Relaxed crystal structures

W2TeS3 (P3m1), relaxed in r2SCAN+rVV10:
{"group": "P3m1", "cell": {"a": 3.253, "c": 12.915}, "sites": [["W", "1a", 0, 0, 0], ["W", "1b", "1/3", "2/3", 0.4743], ["Te", "1a", 0, 0, 0.6244], ["S", "1a", 0, 0, 0.3576], ["S", "1b", "1/3", "2/3", 0.119], ["S", "1b", "1/3", "2/3", 0.8812]]}

Mo2TeS3 (P3m1), relaxed in r2SCAN+rVV10:
{"group": "P3m1", "cell": {"a": 3.259, "c": 12.854}, "sites": [["Mo", "1a", 0, 0, 0], ["Mo", "1b", "1/3", "2/3", 0.4737], ["Te", "1a", 0, 0, 0.624], ["S", "1a", 0, 0, 0.3572], ["S", "1b", "1/3", "2/3", 0.1192], ["S", "1b", "1/3", "2/3", 0.8811]]}
